Relaxed structures from a DFT study of Cu substituting for Co at the coincidence interface of Si-terminated CoSi2(111) with β-Si3N4(0001)

They can include metastable forms and reference structures, such as a clean host or a free molecule. Learned potentials proposed many of the starting structures, and made any amorphous part.

A periodic cell (Co19CuN32Si64), relaxed in r2SCAN with the first 26 atoms held:
116
Lattice="7.5171 0 0 -3.7586 6.51 0 3.7586 -2.17 27.2728" pbc="T T T"
Si 3.755 2.171 0.519
Si 0.167 2.176 0.615
Si -1.964 5.275 0.615
Si 1.785 5.571 0.615
Si 9.728 -1.459 23.218
Si 5.142 -1.187 23.218
Si 7.67 2.648 23.218
N -0.004 4.341 23.22
N 2.367 0.247 23.263
N 6.115 1.931 23.263
N 2.783 4.335 23.263
N 8.937 -1.884 24.659
N 5.17 -0.29 24.659
N 8.434 2.176 24.659
Si 2.268 1.125 24.775
Si 5.404 1.406 24.775
N 3.755 2.171 24.774
Si 3.593 3.982 24.775
Si 9.295 -1.256 26.278
Si 5.535 -0.913 26.278
Si 7.711 2.172 26.278
Si 3.755 2.171 26.638
Co 7.246 -2.151 27.038
Co 9.51 0.845 27.038
Co 5.784 1.308 27.038
Co -0.004 4.341 27.212
Si 3.703 0.014 2.107
Si 5.643 3.203 2.107
Si 1.914 3.288 2.109
Si 7.511 -0.003 2.2
Co 0.043 2.179 2.872
Co 3.756 2.169 2.868
Co -1.9 5.378 2.875
Co 1.843 5.46 2.876
Si 1.893 1.062 3.659
Si 5.647 1.11 3.658
Si -0.005 4.34 3.659
Si 3.727 4.337 3.658
Si -0.002 2.167 5.183
Si 3.752 2.166 5.175
Si -1.886 5.417 5.183
Si 1.87 5.424 5.184
Co 5.628 1.082 5.949
Co 1.875 1.084 5.95
Co -0.006 4.335 5.963
Co 3.754 4.332 5.95
Si 3.748 -0.004 6.725
Si 7.512 -0.003 6.716
Si 5.637 3.246 6.726
Si 1.876 3.257 6.728
Si 5.615 1.044 8.237
Si 1.847 1.109 8.238
Si 3.787 4.339 8.239
Si -0.008 4.333 8.263
Co 3.689 -0.011 9.041
Co 7.508 -0.005 9.022
Co 5.664 3.197 9.042
Co 1.9 3.305 9.043
Si 3.75 2.163 9.667
Si 0.06 2.143 9.798
Si -1.94 5.372 9.797
Si 1.857 5.488 9.796
Si 3.566 -0.038 11.293
Si 7.512 -0.002 11.341
Si 5.76 3.11 11.295
Si 1.934 3.434 11.296
Co 5.506 -0.833 12.145
Co 0.277 2.151 12.146
Cu 3.752 2.17 12.066
Co 5.477 5.187 12.145
Si -0.005 4.339 12.556
Si 1.912 0.845 12.906
Si 5.819 1.236 12.905
Si 3.528 4.424 12.905
Si 5.237 -1.124 14.411
Si 0.158 2.531 14.411
N -0.004 4.34 14.415
Si 5.865 5.101 14.411
N 2.335 0.287 14.531
N 6.092 1.883 14.53
N 2.833 4.341 14.531
N 5.139 -0.245 15.921
N 0.969 2.177 15.921
N 5.153 4.577 15.921
Si 2.366 1.189 15.968
Si 5.297 1.459 15.968
N 3.753 2.17 15.959
Si 3.598 3.862 15.968
Si 5.133 -1.157 17.389
N 2.35 0.228 17.409
N 6.137 1.926 17.409
Si 0.183 2.639 17.388
N -0.004 4.34 17.375
N 2.774 4.357 17.409
Si 5.946 5.028 17.389
N 5.151 -0.219 18.851
Si 2.38 1.146 18.873
Si 5.328 1.492 18.873
N 0.986 2.155 18.85
N 3.754 2.17 18.876
Si 3.554 3.873 18.873
N 5.125 4.575 18.851
Si 9.697 -1.492 20.312
Si 5.129 -1.145 20.312
N 2.357 0.22 20.333
N 6.142 1.936 20.333
Si 7.713 2.638 20.312
N -0.004 4.341 20.305
N 2.764 4.356 20.333
N 5.158 -0.227 21.775
Si 2.375 1.157 21.797
Si 5.322 1.483 21.797
N 0.976 2.154 21.775
N 3.755 2.171 21.806
Si 3.567 3.872 21.797
N 5.13 4.585 21.775

A periodic cell (Co19CuN32Si64), relaxed in r2SCAN with the first 26 atoms held:
116
Lattice="7.5171 0 0 -3.7586 6.51 0 3.7586 -2.17 27.2728" pbc="T T T"
Si 3.755 2.171 0.519
Si 0.167 2.176 0.615
Si -1.964 5.275 0.615
Si 1.785 5.571 0.615
Si 9.728 -1.459 23.218
Si 5.142 -1.187 23.218
Si 7.67 2.648 23.218
N -0.004 4.341 23.22
N 2.367 0.247 23.263
N 6.115 1.931 23.263
N 2.783 4.335 23.263
N 8.937 -1.884 24.659
N 5.17 -0.29 24.659
N 8.434 2.176 24.659
Si 2.268 1.125 24.775
Si 5.404 1.406 24.775
N 3.755 2.171 24.774
Si 3.593 3.982 24.775
Si 9.295 -1.256 26.278
Si 5.535 -0.913 26.278
Si 7.711 2.172 26.278
Si 3.755 2.171 26.638
Co 7.246 -2.151 27.038
Co 9.51 0.845 27.038
Co 5.784 1.308 27.038
Co -0.004 4.341 27.212
Si 3.697 0.006 2.102
Si 5.639 3.193 2.1
Si 1.913 3.28 2.103
Si 7.508 -0.011 2.196
Co 0.043 2.167 2.863
Co 3.751 2.158 2.866
Co -1.906 5.37 2.867
Co 1.841 5.453 2.866
Si 5.645 1.101 3.644
Si -0.008 4.33 3.629
Si 3.723 4.327 3.647
Si 1.89 1.051 3.653
Si -0.005 2.145 5.168
Si 3.743 2.149 5.17
Si -1.897 5.4 5.17
Si 1.865 5.409 5.17
Co 1.865 1.063 5.946
Co 5.625 1.065 5.929
Co -0.012 4.314 5.914
Co 3.741 4.318 5.934
Si 3.744 -0.028 6.686
Si 7.501 -0.023 6.714
Si 1.865 3.236 6.712
Si 5.627 3.231 6.682
Si 5.602 1.026 8.214
Si 1.846 1.085 8.235
Si -0.02 4.295 8.205
Si 3.767 4.305 8.22
Co 3.697 -0.065 8.979
Co 7.495 -0.028 9.02
Co 5.657 3.188 8.979
Co 1.869 3.282 9.028
Si 3.747 2.125 9.698
Si 1.857 5.441 9.731
Si 0.024 2.125 9.791
Si -1.941 5.349 9.76
Si 3.533 -0.028 11.215
Si 5.675 3.093 11.23
Si 7.569 -0.005 11.339
Si 1.966 3.237 11.276
Co 3.774 2.081 11.963
Cu 5.547 -0.846 12.144
Co 5.491 5.199 12.129
Co 0.199 2.12 12.155
Si -0.046 4.286 12.521
Si 2.016 0.95 12.917
Si 3.666 4.129 12.92
Si 5.636 1.363 12.998
Si 0.17 2.534 14.422
N 0.02 4.368 14.383
Si 5.865 5.118 14.406
Si 5.245 -1.087 14.466
N 2.321 0.294 14.542
N 2.845 4.378 14.502
N 6.101 1.93 14.595
N 0.977 2.198 15.937
N 5.157 4.585 15.922
N 5.142 -0.218 15.963
Si 2.365 1.197 15.976
Si 5.293 1.492 16.012
N 3.746 2.191 15.971
Si 3.591 3.886 15.96
Si 5.133 -1.144 17.415
N 2.35 0.237 17.417
N 6.141 1.946 17.442
Si 0.188 2.653 17.402
N -0.003 4.354 17.382
N 2.776 4.374 17.411
Si 5.944 5.037 17.391
N 5.151 -0.209 18.871
Si 2.381 1.153 18.88
Si 5.329 1.503 18.895
N 0.991 2.166 18.86
N 3.755 2.178 18.884
Si 3.555 3.88 18.875
N 5.125 4.582 18.853
Si 9.697 -1.487 20.315
Si 5.129 -1.142 20.323
N 2.358 0.224 20.337
N 6.145 1.944 20.348
Si 7.715 2.644 20.32
N -0.004 4.346 20.31
N 2.764 4.36 20.336
N 5.157 -0.224 21.781
Si 2.376 1.159 21.8
Si 5.321 1.485 21.804
N 0.98 2.158 21.779
N 3.755 2.173 21.809
Si 3.568 3.874 21.798
N 5.129 4.587 21.776

A slab (Co19CuN32Si64), relaxed in r2SCAN with the first 26 atoms held:
116
Lattice="7.5171 0 0 -3.7586 6.51 0 0 0 38.84" pbc="T T F"
Si 0.153 2.648 15.513
N -0.004 4.341 15.516
Si -1.548 5.051 15.513
Si 1.383 5.323 15.513
N 2.367 0.247 15.559
N 6.115 1.93 15.559
N 2.783 4.335 15.559
N 0.917 2.176 16.954
N -2.339 4.626 16.954
N 1.41 6.22 16.954
Si 2.268 1.125 17.071
Si 5.404 1.406 17.071
N 3.755 2.171 17.07
Si 3.593 3.981 17.071
Si 0.194 2.171 18.574
Si -1.982 5.254 18.574
Si 1.775 5.597 18.574
Si 3.755 2.171 18.934
Co 1.993 0.845 19.334
Co 5.784 1.308 19.334
Co 3.487 4.359 19.334
Co -0.004 4.341 19.508
Si 7.513 0.001 20.088
Si 3.926 0.006 20.184
Si 1.795 3.105 20.184
Si 5.544 3.401 20.184
N -0.003 4.341 6.497
N 2.316 0.265 6.725
N 6.125 1.879 6.725
N 2.824 4.371 6.725
Si -0.029 2.671 6.979
Si -1.437 5.199 6.979
Si 1.456 5.155 6.979
Si 2.369 1.164 8.145
Si 5.321 1.475 8.145
Si 3.575 3.876 8.145
N 3.755 2.171 8.187
N 1.012 2.253 8.245
N -2.32 4.506 8.245
N 1.297 6.266 8.245
N 2.315 0.242 9.673
N 6.146 1.889 9.673
Si 0.178 2.628 9.724
N -0.003 4.341 9.679
N 2.804 4.383 9.673
Si -1.578 5.041 9.724
Si 1.39 5.355 9.724
Si 2.382 1.146 11.144
Si 5.329 1.495 11.144
N 3.755 2.171 11.149
Si 3.554 3.872 11.144
N 0.991 2.162 11.165
N -2.389 4.569 11.165
N 1.387 6.293 11.165
N 2.361 0.224 12.619
N 6.138 1.937 12.619
Si 0.192 2.638 12.618
N -0.004 4.341 12.609
N 2.766 4.352 12.619
Si -1.576 5.024 12.618
Si 1.374 5.362 12.618
Si 2.377 1.156 14.087
Si 5.322 1.484 14.087
N 0.976 2.151 14.074
N 3.755 2.171 14.099
Si 3.565 3.872 14.087
N -2.389 4.587 14.074
N 1.403 6.284 14.074
Si 1.886 1.033 21.675
Si 5.674 1.134 21.673
Si 3.697 4.362 21.674
Si -0.006 4.347 21.767
Co 3.808 0.016 22.447
Co 7.509 0.004 22.443
Co 1.856 3.206 22.444
Co 5.597 3.303 22.447
Si -0.039 2.17 23.222
Si 3.754 2.174 23.229
Si 1.891 5.399 23.222
Si -1.871 5.457 23.223
Si 3.761 0.01 24.761
Si 7.509 0.007 24.758
Si 1.869 3.252 24.759
Si 5.622 3.27 24.761
Co -0.016 2.176 25.509
Co 3.75 2.179 25.533
Co -1.885 5.443 25.51
Co 1.878 5.426 25.508
Si 1.867 1.098 26.303
Si 5.631 1.088 26.302
Si -0.008 4.35 26.291
Si 3.755 4.354 26.303
Si -0.011 2.192 27.805
Si 3.75 2.189 27.842
Si -1.883 5.446 27.806
Si 1.87 5.442 27.804
Co 1.859 1.098 28.607
Co 5.638 1.093 28.607
Co -0.008 4.356 28.585
Co 3.754 4.368 28.608
Si -0.008 0.014 29.355
Si 3.748 0.012 29.378
Si -1.886 3.266 29.381
Si 1.871 3.27 29.38
Si 1.897 1.119 30.896
Si 5.603 1.118 30.896
Si 3.752 4.328 30.897
Si -0.008 4.358 30.868
Co 3.75 0.024 31.677
Co 1.877 3.271 31.679
Co 5.626 3.27 31.68
Cu -0.008 0.02 31.858
Si 3.751 2.188 32.326
Si -0.007 2.306 32.404
Si -1.786 5.384 32.4
Si 1.77 5.385 32.401
